Relaxed structures from a DFT study of GaMe2(OiPr) adsorbed on hydroxylated α-Al2O3(0001), with 15.3 bridging OH per nm²

They can include metastable forms and reference structures, such as a clean host or a free molecule. Learned potentials proposed many of the starting structures, and made any amorphous part.

The free adsorbate (C5GaH13O), relaxed in r2SCAN+rVV10:
20
C5GaH13O
Ga -1.401 0.244 -0.459
C -1.983 -1.447 0.32
H -2.84 -1.854 -0.217
H -2.292 -1.283 1.355
H -1.182 -2.186 0.324
C -2.411 1.695 -1.258
H -3.141 2.097 -0.554
H -1.737 2.494 -1.563
H -2.963 1.347 -2.133
C 2.666 0.016 -0.568
C 1.326 -0.293 0.077
C 1.377 -0.13 1.589
O 0.36 0.586 -0.48
H 2.602 -0.098 -1.65
H 2.95 1.048 -0.35
H 3.446 -0.648 -0.191
H 1.063 -1.338 -0.152
H 2.131 -0.782 2.034
H 1.618 0.906 1.839
H 0.41 -0.375 2.036

A slab (Al49C5GaH34O85), relaxed in r2SCAN+rVV10 with the first 35 atoms held:
174
Lattice="12.5758 0 0 -6.2879 10.891 0 0 0 31" pbc="T T F"
Al 0.001 0 5
Al 8.085 1.556 5
Al 3.594 3.112 5
Al -0.897 4.668 5
Al 7.187 6.224 5
Al 2.696 7.78 5
Al -1.796 9.335 5
O 11.002 0.59 5.137
O 1.299 1.069 5.137
O 3.871 1.453 5.137
O 6.511 2.146 5.137
O 9.383 2.625 5.137
O -0.621 3.009 5.137
O 2.019 3.702 5.137
O 4.892 4.181 5.137
O 7.464 4.565 5.137
O -2.472 5.258 5.137
O 0.401 5.737 5.137
O 2.972 6.121 5.137
O 5.612 6.814 5.137
O -4.091 7.293 5.137
O -1.519 7.677 5.137
O 1.121 8.369 5.137
O 3.994 8.848 5.137
O 6.565 9.233 5.137
O -3.37 9.925 5.137
O -0.498 10.404 5.137
O 2.074 10.789 5.137
Al 5.391 1.038 6.002
Al 0.899 2.594 6.002
Al 8.984 4.149 6.002
Al 4.492 5.705 6.002
Al 0.001 7.261 6.002
Al -4.49 8.817 6.002
Al 3.594 10.373 6.002
Al 2.696 0.52 6.28
Al 10.78 2.075 6.281
Al 6.288 3.631 6.28
Al 1.798 5.187 6.283
Al -2.695 6.743 6.28
Al 5.391 8.297 6.282
Al 0.9 9.853 6.281
O 4.276 0.065 7.28
O 6.791 0.556 7.275
O 9.602 0.93 7.283
O -0.218 1.624 7.284
O 2.294 2.115 7.279
O 5.107 2.487 7.276
O 7.869 3.175 7.275
O 10.383 3.67 7.28
O 0.609 4.044 7.282
O 3.378 4.731 7.28
O 5.892 5.224 7.276
O 8.696 5.6 7.277
O -1.115 6.293 7.279
O 1.4 6.782 7.278
O 4.21 7.154 7.278
O 6.97 7.846 7.277
O -3.093 8.341 7.279
O -0.283 8.711 7.279
O 2.482 9.399 7.281
O 4.995 9.899 7.286
O -4.774 10.272 7.279
Al 0.006 0.006 8.149
Al 8.085 1.552 8.146
Al 3.595 3.108 8.153
Al -0.901 4.673 8.153
Al 7.184 6.225 8.151
Al 2.7 7.775 8.153
Al -1.794 9.336 8.152
Al 5.386 1.035 8.609
Al 0.894 2.602 8.614
Al 8.98 4.15 8.603
Al 4.491 5.698 8.613
Al -0.001 7.263 8.612
Al -4.488 8.82 8.607
Al 3.603 10.369 8.62
O 9.182 2.511 9.45
O 8.37 0.106 9.47
O 11.194 0.492 9.498
O 1.099 0.972 9.478
O 3.87 1.683 9.452
O 6.696 2.014 9.463
O -0.626 3.221 9.487
O 2.202 3.599 9.463
O 4.712 4.07 9.467
O 7.466 4.765 9.465
O -2.292 5.16 9.453
O 0.213 5.629 9.461
O 2.973 6.34 9.464
O 5.803 6.682 9.464
O 8.291 7.189 9.46
O -1.526 7.914 9.464
O 1.309 8.25 9.469
O 3.817 8.733 9.464
O 6.569 9.446 9.457
O -3.191 9.825 9.473
O -0.674 10.296 9.461
Al 2.705 0.549 10.4
Al 10.74 2.096 10.382
Al 6.295 3.6 10.391
Al 1.796 5.184 10.397
Al -2.703 6.772 10.375
Al 5.407 8.272 10.387
Al 0.906 9.83 10.394
Al 8.061 1.524 10.716
Al 3.582 3.144 10.727
Al -0.924 4.706 10.723
Al 7.181 6.184 10.726
Al 2.688 7.789 10.726
Al -1.803 9.381 10.722
Al -6.273 10.868 10.71
O 4.086 0.01 11.607
O 6.942 0.409 11.611
H 4.824 0.64 11.649
O 9.619 1.145 11.604
O 2.423 2.036 11.557
H 0.419 2.156 11.597
O 5.116 2.636 11.563
O 7.654 3.035 11.634
H 8.494 3.512 11.645
O 10.459 3.614 11.557
O 0.602 4.22 11.575
O 3.172 4.658 11.629
O 6.06 5.066 11.612
O 8.736 5.892 11.618
O -1.325 6.25 11.594
O 1.548 6.668 11.604
H -0.57 6.861 11.63
O 4.228 7.31 11.568
O 6.752 7.701 11.628
O -3.011 8.306 11.599
O -0.282 8.864 11.568
O 2.284 9.308 11.63
O 5.161 9.765 11.572
O -4.749 10.563 11.641
O -0.345 1.544 11.717
H 3.914 5.285 11.657
H 7.593 8.169 11.69
H 3.035 9.925 11.661
H 9.173 5.058 11.824
H -4.322 9.737 11.887
H 2.631 1.718 12.437
H -2.736 7.915 12.435
H 7.326 0.145 12.451
H 9.702 1.513 12.499
H 5.275 2.871 12.477
H 10.624 3.316 12.5
H 0.725 4.463 12.493
H 6.435 4.822 12.462
H 1.907 6.391 12.451
H 4.41 7.543 12.479
H -0.122 9.109 12.479
H 5.457 9.536 12.456
Ga -0.372 1.379 13.748
O 10.706 2.531 13.847
H 1.646 3.049 13.93
H -1.622 5.194 14.039
H 4.334 10.241 14.063
H 8.627 4.165 14.184
H 6.031 9.726 14.309
H 2.079 1.415 14.459
C 1.285 2.168 14.462
C 5.309 10.536 14.454
H -0.276 4.427 14.905
C -1.349 4.628 14.935
C 10.437 3.326 14.994
H 8.387 2.65 15.067
C 8.941 3.59 15.059
H 1.121 2.446 15.507
H 5.204 10.661 15.536
H -1.551 5.25 15.81
H 10.734 2.769 15.897
H 8.681 4.159 15.954

A slab (Al49C5GaH34O85), relaxed in r2SCAN+rVV10 with the first 35 atoms held:
174
Lattice="12.5758 0 0 -6.2879 10.891 0 0 0 31" pbc="T T F"
Al 0.001 0 5
Al 8.085 1.556 5
Al 3.594 3.112 5
Al -0.897 4.668 5
Al 7.187 6.224 5
Al 2.696 7.78 5
Al -1.796 9.335 5
O 11.002 0.59 5.137
O 1.299 1.069 5.137
O 3.871 1.453 5.137
O 6.511 2.146 5.137
O 9.383 2.625 5.137
O -0.621 3.009 5.137
O 2.019 3.702 5.137
O 4.892 4.181 5.137
O 7.464 4.565 5.137
O -2.472 5.258 5.137
O 0.401 5.737 5.137
O 2.972 6.121 5.137
O 5.612 6.814 5.137
O -4.091 7.293 5.137
O -1.519 7.677 5.137
O 1.121 8.369 5.137
O 3.994 8.848 5.137
O 6.565 9.233 5.137
O -3.37 9.925 5.137
O -0.498 10.404 5.137
O 2.074 10.789 5.137
Al 5.391 1.038 6.002
Al 0.899 2.594 6.002
Al 8.984 4.149 6.002
Al 4.492 5.705 6.002
Al 0.001 7.261 6.002
Al -4.49 8.817 6.002
Al 3.594 10.373 6.002
Al 2.696 0.52 6.28
Al 10.78 2.075 6.281
Al 6.289 3.631 6.279
Al 1.797 5.187 6.283
Al -2.693 6.741 6.28
Al 5.39 8.297 6.282
Al 0.9 9.854 6.282
O 4.275 0.065 7.28
O 6.791 0.557 7.276
O 9.603 0.93 7.282
O -0.216 1.621 7.281
O 2.295 2.114 7.28
O 5.107 2.488 7.276
O 7.868 3.176 7.276
O 10.384 3.671 7.277
O 0.612 4.045 7.28
O 3.377 4.732 7.28
O 5.889 5.226 7.275
O 8.697 5.602 7.276
O -1.115 6.292 7.281
O 1.398 6.782 7.28
O 4.208 7.156 7.278
O 6.971 7.845 7.279
O -3.093 8.339 7.281
O -0.284 8.711 7.28
O 2.48 9.4 7.28
O 4.995 9.897 7.286
O -4.773 10.27 7.281
Al 0.005 0.005 8.149
Al 8.086 1.552 8.15
Al 7.183 6.221 8.145
Al -1.793 9.337 8.148
Al 3.595 3.109 8.153
Al -0.898 4.668 8.157
Al 2.696 7.779 8.153
Al 5.389 1.038 8.609
Al 0.898 2.599 8.613
Al 8.98 4.148 8.606
Al 4.483 5.701 8.611
Al -0.003 7.26 8.615
Al -4.488 8.817 8.606
Al 3.6 10.374 8.62
O 9.188 2.51 9.443
O 8.37 0.115 9.469
O 11.202 0.488 9.496
O 1.106 0.967 9.479
O 3.872 1.683 9.454
O 6.697 2.022 9.464
O -0.618 3.216 9.474
O 2.204 3.598 9.463
O 4.709 4.074 9.465
O 7.459 4.781 9.458
O -2.289 5.152 9.45
O 0.206 5.63 9.47
O 2.968 6.344 9.466
O 5.793 6.692 9.463
O 8.291 7.187 9.469
O -1.529 7.905 9.472
O 1.303 8.256 9.471
O 3.81 8.739 9.464
O 6.57 9.44 9.46
O -3.19 9.819 9.474
O -0.676 10.296 9.459
Al 2.71 0.547 10.399
Al 10.749 2.087 10.382
Al 6.292 3.607 10.387
Al 1.792 5.186 10.398
Al -2.703 6.739 10.372
Al 5.389 8.282 10.386
Al 0.907 9.849 10.393
Al 8.076 1.562 10.725
Al 3.58 3.146 10.727
Al -0.933 4.685 10.737
Al 7.148 6.203 10.713
Al 2.675 7.797 10.727
Al -1.802 9.373 10.71
Al -6.263 10.86 10.712
O 10.519 3.549 11.541
O 4.089 0 11.607
O 6.948 0.437 11.613
H 4.832 0.624 11.649
O 9.62 1.13 11.601
O 2.428 2.031 11.561
H 0.434 2.135 11.608
O 5.116 2.64 11.561
O 7.671 3.092 11.61
H 8.437 3.692 11.615
O 0.612 4.221 11.571
O 3.17 4.661 11.629
O 6.03 5.082 11.604
O 8.704 5.781 11.557
O -1.348 6.231 11.62
O 1.541 6.672 11.609
O 4.216 7.321 11.571
O 6.742 7.709 11.642
O -2.996 8.283 11.621
O -0.284 8.875 11.574
O 2.277 9.319 11.629
O 5.159 9.768 11.57
O -4.737 10.549 11.639
O -0.322 1.515 11.73
H 3.917 5.283 11.657
H -0.588 6.838 11.65
H 7.572 8.198 11.665
H 3.022 9.944 11.66
H -4.296 9.734 11.899
H 7.342 0.167 12.446
H 2.642 1.714 12.441
H 6.404 4.808 12.445
H 9.716 1.504 12.494
H 5.279 2.864 12.477
H 10.626 3.277 12.486
H 0.744 4.444 12.492
H 8.883 5.966 12.478
H 1.907 6.391 12.45
H 4.39 7.564 12.48
H -2.614 7.989 12.453
H -0.123 9.148 12.477
H 5.451 9.538 12.455
Ga -0.356 1.349 13.751
O 10.675 2.431 13.864
H 1.618 3.077 13.931
H -1.783 5.091 14.05
H 4.424 10.162 14.119
H 8.507 3.879 14.167
H 6.145 9.688 14.262
H 2.084 1.467 14.495
C 1.27 2.197 14.474
C 5.412 10.476 14.461
H -0.413 4.406 14.933
C 10.364 3.203 15.012
C -1.495 4.548 14.956
H 8.36 2.408 15.128
C 8.855 3.379 15.076
H 1.085 2.49 15.511
H 5.362 10.579 15.55
H -1.738 5.163 15.826
H 10.693 2.666 15.917
H 8.559 3.972 15.944

A slab (Al49C5GaH34O85), relaxed in r2SCAN+rVV10 with the first 35 atoms held:
174
Lattice="12.5758 0 0 -6.2879 10.891 0 0 0 31" pbc="T T F"
Al 0.001 0 5
Al 8.085 1.556 5
Al 3.594 3.112 5
Al -0.897 4.668 5
Al 7.187 6.224 5
Al 2.696 7.78 5
Al -1.796 9.335 5
O 11.002 0.59 5.137
O 1.299 1.069 5.137
O 3.871 1.453 5.137
O 6.511 2.146 5.137
O 9.383 2.625 5.137
O -0.621 3.009 5.137
O 2.019 3.702 5.137
O 4.892 4.181 5.137
O 7.464 4.565 5.137
O -2.472 5.258 5.137
O 0.401 5.737 5.137
O 2.972 6.121 5.137
O 5.612 6.814 5.137
O -4.091 7.293 5.137
O -1.519 7.677 5.137
O 1.121 8.369 5.137
O 3.994 8.848 5.137
O 6.565 9.233 5.137
O -3.37 9.925 5.137
O -0.498 10.404 5.137
O 2.074 10.789 5.137
Al 5.391 1.038 6.002
Al 0.899 2.594 6.002
Al 8.984 4.149 6.002
Al 4.492 5.705 6.002
Al 0.001 7.261 6.002
Al -4.49 8.817 6.002
Al 3.594 10.373 6.002
Al 2.695 0.52 6.281
Al 10.78 2.075 6.279
Al 6.289 3.632 6.282
Al 1.798 5.187 6.28
Al -2.695 6.742 6.282
Al 5.391 8.297 6.282
Al 0.9 9.854 6.28
O 4.277 0.063 7.284
O 6.787 0.556 7.281
O 9.596 0.932 7.276
O -0.22 1.623 7.273
O 2.299 2.115 7.276
O 5.104 2.486 7.283
O 7.868 3.177 7.28
O 10.381 3.672 7.277
O 0.613 4.046 7.276
O 3.379 4.733 7.278
O 5.892 5.225 7.28
O 8.699 5.601 7.279
O -1.114 6.291 7.28
O 1.4 6.782 7.278
O 4.21 7.155 7.279
O 6.972 7.844 7.28
O -3.092 8.343 7.285
O -0.281 8.716 7.282
O 2.48 9.399 7.28
O 4.992 9.893 7.276
O -4.771 10.266 7.282
Al 12.573 0.001 8.146
Al 8.087 1.554 8.15
Al -1.792 9.335 8.148
Al 3.591 3.113 8.156
Al -0.899 4.668 8.151
Al 7.188 6.223 8.154
Al 2.7 7.775 8.151
Al 5.387 1.041 8.611
Al 0.892 2.601 8.604
Al 8.98 4.15 8.612
Al 4.492 5.7 8.614
Al 0.003 7.259 8.61
Al -4.492 8.821 8.618
Al 3.592 10.369 8.61
O 1.09 0.962 9.434
O 8.363 0.118 9.46
O 11.18 0.472 9.466
O 3.867 1.653 9.476
O 6.698 2.03 9.466
O 9.198 2.518 9.464
O -0.624 3.234 9.46
O 2.207 3.593 9.451
O 4.705 4.066 9.467
O 7.464 4.788 9.466
O -2.288 5.146 9.466
O 0.215 5.631 9.466
O 2.973 6.34 9.464
O 5.798 6.698 9.47
O 8.301 7.19 9.467
O -1.52 7.902 9.457
O 1.311 8.255 9.464
O 3.81 8.74 9.466
O 6.561 9.452 9.459
O -3.175 9.832 9.496
O -0.689 10.307 9.492
Al 2.635 0.535 10.367
Al 10.783 2.07 10.385
Al 6.291 3.627 10.391
Al 1.802 5.177 10.385
Al -2.694 6.739 10.389
Al 5.393 8.293 10.39
Al 0.917 9.849 10.384
Al 12.551 0.009 10.721
Al 8.069 1.576 10.72
Al 3.571 3.118 10.736
Al -0.92 4.686 10.723
Al 7.166 6.243 10.73
Al 2.679 7.791 10.723
Al -1.798 9.335 10.715
O 2.433 1.988 11.535
O 6.949 0.435 11.605
H 4.892 0.634 11.611
O 9.607 1.097 11.568
O -0.42 1.543 11.613
H 0.334 2.157 11.61
O 5.124 2.637 11.55
O 7.664 3.092 11.628
O -2.046 3.554 11.606
O 0.622 4.209 11.565
O 3.17 4.643 11.631
O 6.038 5.107 11.608
O 8.71 5.773 11.571
O -1.321 6.209 11.623
O 1.552 6.661 11.611
H -0.564 6.818 11.644
O 4.218 7.317 11.569
O 6.766 7.767 11.628
O -2.936 8.234 11.595
O -0.255 8.862 11.55
O 2.28 9.314 11.628
O 5.143 9.774 11.617
O -4.765 10.454 11.559
H 8.417 3.707 11.656
H 3.927 5.253 11.656
H 7.51 8.394 11.656
H 3.038 9.923 11.657
O -2.119 10.873 11.761
H 7.343 0.14 12.43
H -1.661 3.276 12.44
H 6.401 4.82 12.449
H 1.948 6.37 12.436
H -2.592 7.959 12.447
H 5.553 9.493 12.44
H 9.771 1.355 12.474
H 2.428 1.743 12.482
H 5.284 2.818 12.477
H 0.795 4.452 12.474
H 8.884 6.009 12.482
H 4.386 7.577 12.474
H -0.039 9.01 12.469
H -4.65 10.791 12.474
O 2.326 0.692 13.812
Ga -2.221 10.865 13.775
H 6.203 1.479 13.862
H 0.48 2.567 14.076
H -1.453 8.376 14.169
H -3.216 8.556 14.3
H 12.359 0.188 14.376
C 5.302 1.351 14.465
H 4.781 2.313 14.513
C -2.256 9.035 14.511
H 2.023 3.146 14.734
C 1.178 2.478 14.914
C 1.649 1.034 15.009
C 0.481 0.08 15.213
H -5.456 9.938 15.245
H 5.613 1.104 15.482
H -2.158 9.104 15.597
H 0.67 2.793 15.829
H 2.339 0.943 15.865
H -0.055 0.294 16.14

A slab (Al49C5GaH34O85), relaxed in r2SCAN+rVV10 with the first 35 atoms held:
174
Lattice="12.5758 0 0 -6.2879 10.891 0 0 0 31" pbc="T T F"
Al 0.001 0 5
Al 8.085 1.556 5
Al 3.594 3.112 5
Al -0.897 4.668 5
Al 7.187 6.224 5
Al 2.696 7.78 5
Al -1.796 9.335 5
O 11.002 0.59 5.137
O 1.299 1.069 5.137
O 3.871 1.453 5.137
O 6.511 2.146 5.137
O 9.383 2.625 5.137
O -0.621 3.009 5.137
O 2.019 3.702 5.137
O 4.892 4.181 5.137
O 7.464 4.565 5.137
O -2.472 5.258 5.137
O 0.401 5.737 5.137
O 2.972 6.121 5.137
O 5.612 6.814 5.137
O -4.091 7.293 5.137
O -1.519 7.677 5.137
O 1.121 8.369 5.137
O 3.994 8.848 5.137
O 6.565 9.233 5.137
O -3.37 9.925 5.137
O -0.498 10.404 5.137
O 2.074 10.789 5.137
Al 5.391 1.038 6.002
Al 0.899 2.594 6.002
Al 8.984 4.149 6.002
Al 4.492 5.705 6.002
Al 0.001 7.261 6.002
Al -4.49 8.817 6.002
Al 3.594 10.373 6.002
Al 2.695 0.518 6.282
Al 10.781 2.074 6.282
Al 6.29 3.631 6.28
Al 1.796 5.188 6.281
Al -2.694 6.743 6.279
Al 5.39 8.299 6.283
Al 0.9 9.854 6.28
O 4.276 0.068 7.281
O 6.789 0.559 7.277
O 9.6 0.931 7.279
O -0.214 1.621 7.28
O 2.298 2.12 7.285
O 5.109 2.492 7.282
O 7.87 3.175 7.28
O 10.382 3.67 7.276
O 0.618 4.043 7.282
O 3.378 4.731 7.284
O 5.888 5.223 7.281
O 8.698 5.6 7.276
O -1.118 6.29 7.273
O 1.401 6.782 7.277
O 4.206 7.153 7.283
O 6.969 7.844 7.28
O -3.094 8.339 7.277
O -0.285 8.713 7.276
O 2.481 9.4 7.278
O 4.993 9.893 7.28
O -4.775 10.269 7.279
Al 3.598 3.111 8.148
Al -0.902 4.668 8.147
Al 0.002 0 8.155
Al 8.09 1.552 8.151
Al 7.189 6.221 8.15
Al 2.693 7.78 8.156
Al -1.798 9.335 8.151
Al 5.393 1.035 8.611
Al 0.898 2.597 8.618
Al 8.982 4.146 8.61
Al 4.489 5.708 8.612
Al -0.006 7.269 8.605
Al -4.494 8.817 8.613
Al 3.594 10.367 8.614
O 0.192 5.63 9.435
O 8.363 0.116 9.464
O 11.188 0.474 9.47
O 1.115 0.966 9.467
O 3.869 1.679 9.457
O 6.701 2.031 9.464
O 9.199 2.516 9.466
O -0.625 3.228 9.46
O 2.215 3.608 9.497
O 4.701 4.082 9.491
O 7.464 4.785 9.46
O -2.294 5.139 9.466
O 2.968 6.32 9.477
O 5.8 6.698 9.466
O 8.3 7.186 9.464
O -1.523 7.901 9.46
O 1.309 8.26 9.453
O 3.807 8.734 9.468
O 6.566 9.456 9.466
O -3.187 9.814 9.466
O -0.683 10.299 9.466
Al 2.696 0.515 10.389
Al 10.782 2.069 10.39
Al 6.307 3.626 10.384
Al 1.737 5.202 10.368
Al -2.692 6.737 10.385
Al 5.393 8.295 10.392
Al 0.903 9.845 10.386
Al 12.555 0.019 10.73
Al 8.069 1.567 10.723
Al 3.592 3.11 10.715
Al -0.923 4.676 10.721
Al 7.171 6.244 10.72
Al 2.673 7.785 10.738
Al -1.818 9.353 10.723
O 5.136 2.639 11.549
O 1.535 6.655 11.538
O 6.942 0.438 11.611
H 4.825 0.594 11.644
O 9.608 1.093 11.569
O -0.42 1.544 11.629
O 2.454 2.01 11.596
O 7.67 3.091 11.628
O -2.043 3.55 11.617
O 0.625 4.232 11.562
O 6.051 5.102 11.605
H 3.996 5.299 11.61
O 8.709 5.764 11.567
O -1.319 6.21 11.613
H -0.565 6.825 11.611
O 4.225 7.305 11.551
O 6.766 7.76 11.628
O -2.945 8.222 11.607
O -0.276 8.876 11.564
O 2.271 9.31 11.632
O 5.139 9.774 11.608
O -4.765 10.44 11.571
O -2.22 10.876 11.623
H 0.325 2.17 11.657
H 8.428 3.699 11.657
H 7.519 8.374 11.657
H 3.029 9.919 11.657
O 3.272 4.648 11.761
H 7.337 0.146 12.436
H 2.799 1.736 12.449
H -1.632 3.267 12.438
H 6.443 4.808 12.431
H -2.56 7.944 12.442
H 5.501 9.487 12.449
H 9.776 1.353 12.475
H 5.354 2.782 12.469
H 0.736 4.571 12.477
H 8.876 6.018 12.474
H 1.536 6.407 12.484
H 4.388 7.483 12.477
H -0.105 9.115 12.475
H -4.59 10.675 12.482
Ga 3.176 4.637 13.775
O 1.432 5.35 13.818
H 5.308 6.144 13.861
H -0.481 7.156 14.071
H 3.952 2.145 14.168
H 2.19 2.327 14.305
C 3.15 2.806 14.51
H -1.066 4.752 14.52
C 4.407 6.019 14.462
H 3.887 6.982 14.505
H 1.056 7.825 14.65
C 0.247 7.13 14.887
C 0.787 5.714 15.025
C -0.324 4.718 15.325
H 0.076 3.704 15.384
H 4.718 5.777 15.481
H 3.251 2.878 15.597
H -0.242 7.462 15.806
H 1.513 5.695 15.856
H -0.827 4.949 16.267

The free adsorbate (C5GaH13O), relaxed in r2SCAN+rVV10:
20
C5GaH13O
Ga 0.743 -1.285 -0.173
C 0.442 -3.005 -1.02
H 1.087 -3.128 -1.891
H -0.597 -3.087 -1.335
H 0.668 -3.822 -0.332
C 2.358 -0.494 0.584
H 2.94 -0.023 -0.212
H 2.123 0.272 1.323
H 2.989 -1.252 1.047
C -0.313 2 -0.605
C -0.82 0.998 0.422
C -2.256 1.282 0.825
O -0.765 -0.317 -0.108
H 0.727 1.792 -0.867
H -0.916 1.931 -1.514
H -0.37 3.022 -0.225
H -0.186 1.071 1.32
H -2.352 2.279 1.261
H -2.904 1.22 -0.053
H -2.598 0.547 1.553
